Relaxed crystal structures

Nb13O33 (C2), relaxed in r2SCAN:
{"group": "C2", "cell": {"a": 22.469, "b": 3.823, "c": 17.897, "beta": 123.62}, "sites": [["Nb", "2b", 0, 0.75, 0.5], ["Nb", "4c", 0.0816, 0.0433, 0.1202], ["Nb", "4c", 0.2046, 0.0056, 0.0341], ["Nb", "4c", 0.9608, 0, 0.2085], ["Nb", "4c", 0.2486, 0.013, 0.3651], ["Nb", "4c", 0.3708, -0.0056, 0.2748], ["Nb", "4c", 0.1284, 0.0189, 0.4535], ["O", "4c", 0.09, 0.5171, 0.131], ["O", "4c", 0.2213, 0.5048, 0.0206], ["O", "4c", 0.9483, 0.5014, 0.226], ["O", "4c", 0.2745, 0.5118, 0.3973], ["O", "4c", 0.3906, 0.499, 0.2651], ["O", "4c", 0.1488, 0.514, 0.4893], ["O", "2a", 0, 0.0179, 0], ["O", "4c", 0.1252, 0.003, 0.9063], ["O", "4c", 0.148, 0.0095, 0.0767], ["O", "4c", 0.0216, 0.0064, 0.1711], ["O", "4c", 0.1728, 0.0144, 0.2513], ["O", "4c", 0.2944, 0.0025, 0.1501], ["O", "4c", 0.0475, 0.0089, 0.3419], ["O", "4c", 0.3178, 0.0038, 0.3222], ["O", "4c", 0.196, 0.0103, 0.4203], ["O", "4c", 0.4639, 0.9981, 0.3952], ["O", "4c", 0.0739, 0.0145, 0.5139]]}

Nb15O37 (C2/m), relaxed in r2SCAN:
{"group": "C2/m", "cell": {"a": 20.812, "b": 3.815, "c": 19.472, "beta": 108.47}, "sites": [["Nb", "2a", 0, 0, 0], ["Nb", "4i", 0.1836, 0, 0.0014], ["Nb", "4i", 0.0614, 0, 0.2069], ["Nb", "4i", 0.2451, 0, 0.2088], ["Nb", "4i", 0.8776, 0, 0.2056], ["Nb", "4i", 0.1251, 0, 0.4236], ["Nb", "4i", 0.3076, 0, 0.421], ["Nb", "4i", 0.9396, 0, 0.4197], ["O", "2b", 0, 0.5, 0], ["O", "4i", 0.7084, 0, 0.0005], ["O", "4i", 0.0955, 0, -0.0022], ["O", "4i", 0.567, 0, 0.2231], ["O", "4i", 0.7736, 0, 0.2182], ["O", "4i", 0.3557, 0, 0.2169], ["O", "4i", 0.6368, 0, 0.4553], ["O", "4i", 0.8388, 0, 0.4426], ["O", "4i", 0.4188, 0, 0.4318], ["O", "4i", 0.0347, 0, 0.1078], ["O", "4i", 0.2192, 0, 0.1081], ["O", "4i", 0.8409, 0, 0.1064], ["O", "4i", 0.1619, 0, 0.2208], ["O", "4i", 0.967, 0, 0.2125], ["O", "4i", 0.0899, 0, 0.3298], ["O", "4i", 0.286, 0, 0.3254], ["O", "4i", 0.9145, 0, 0.3244], ["O", "4i", 0.2238, 0, 0.4343], ["O", "4i", 0.0351, 0, 0.4518]]}

Nb15O37 (C2/m), relaxed in r2SCAN:
{"group": "C2/m", "cell": {"a": 36.601, "b": 3.821, "c": 17.608, "beta": 143.53}, "sites": [["Nb", "2a", 0, 0, 0], ["Nb", "4i", 0.106, 0, 0.0039], ["Nb", "4i", 0.2126, 0, 0.0035], ["Nb", "4i", 0.9271, 0, 0.3635], ["Nb", "4i", 0.0359, 0, 0.3657], ["Nb", "4i", 0.1415, 0, 0.3671], ["Nb", "4i", 0.2463, 0, 0.3678], ["Nb", "4i", 0.3524, 0, 0.3659], ["O", "2b", 0, 0.5, 0], ["O", "4i", 0.607, 0, -0.0084], ["O", "4i", 0.7265, 0, 0.0021], ["O", "4i", 0.4209, 0, 0.3808], ["O", "4i", 0.5553, 0, 0.4232], ["O", "4i", 0.6621, 0, 0.4182], ["O", "4i", 0.7706, 0, 0.4159], ["O", "4i", 0.8806, 0, 0.4015], ["O", "4i", 0.0524, 0, -0.0045], ["O", "4i", 0.1663, 0, 0.0083], ["O", "4i", 0.8617, 0, 0.1912], ["O", "4i", 0.9641, 0, 0.1975], ["O", "4i", 0.0752, 0, 0.194], ["O", "4i", 0.182, 0, 0.1923], ["O", "4i", 0.2924, 0, 0.1933], ["O", "4i", 0.9963, 0, 0.4172], ["O", "4i", 0.092, 0, 0.3804], ["O", "4i", 0.2008, 0, 0.3801], ["O", "4i", 0.3087, 0, 0.3777]]}

Nb15O37 (Fmmm), relaxed in r2SCAN:
{"group": "Fmmm", "cell": {"a": 20.858, "b": 3.824, "c": 36.84}, "sites": [["Nb", "4a", 0, 0, 0], ["Nb", "8g", 0.1832, 0, 0], ["Nb", "8i", 0, 0, 0.1039], ["Nb", "8i", 0, 0, 0.2115], ["Nb", "16n", 0.1834, 0, 0.1038], ["Nb", "16n", 0.1831, 0, 0.2107], ["O", "4b", 0, 0, 0.5], ["O", "8g", 0.7082, 0, 0], ["O", "8i", 0, 0, 0.6108], ["O", "8i", 0, 0, 0.7254], ["O", "16n", 0.7084, 0, 0.1087], ["O", "16n", 0.705, 0, 0.2235], ["O", "8g", 0.0963, 0, 0], ["O", "8i", 0, 0, 0.054], ["O", "8i", 0, 0, 0.1638], ["O", "16n", 0.1889, 0, 0.0537], ["O", "16n", 0.1917, 0, 0.1631], ["O", "16n", 0.0968, 0, 0.1093], ["O", "16n", 0.0974, 0, 0.2175]]}

Nb15O37 (C2), relaxed in r2SCAN:
{"group": "C2", "cell": {"a": 15.263, "b": 3.819, "c": 24.702, "beta": 95.82}, "sites": [["Nb", "2b", 0, 0.75, 0.5], ["Nb", "4c", 0.7871, 0.019, 0.4475], ["Nb", "4c", 0.896, -0.0069, 0.3078], ["Nb", "4c", 0.0071, -0.0059, 0.1699], ["Nb", "4c", 0.1182, -0.0058, 0.0332], ["Nb", "4c", 0.2284, -0.0059, 0.8978], ["Nb", "4c", 0.3367, -0.0063, 0.7638], ["Nb", "4c", 0.4429, -0.0107, 0.6305], ["O", "4c", 0.7724, 0.5113, 0.4665], ["O", "4c", 0.9178, 0.4944, 0.3244], ["O", "4c", 0.0316, 0.4942, 0.1871], ["O", "4c", 0.1439, 0.4942, 0.0501], ["O", "4c", 0.256, 0.4942, 0.9132], ["O", "4c", 0.3673, 0.4939, 0.7768], ["O", "4c", 0.4792, 0.4921, 0.6402], ["O", "2a", 0, -0.0059, 0], ["O", "4c", 0.1121, -0.0061, 0.8629], ["O", "4c", 0.2246, -0.0081, 0.7247], ["O", "4c", 0.3377, 0.0003, 0.5887], ["O", "4c", 0.8364, 0.0081, 0.3855], ["O", "4c", 0.9467, -0.0046, 0.2456], ["O", "4c", 0.0595, -0.0057, 0.108], ["O", "4c", 0.1718, -0.0058, 0.9708], ["O", "4c", 0.2834, -0.0059, 0.834], ["O", "4c", 0.3967, -0.0066, 0.6989], ["O", "4c", 0.5082, 0.9897, 0.5628], ["O", "4c", 0.8971, 0.0085, 0.4974]]}
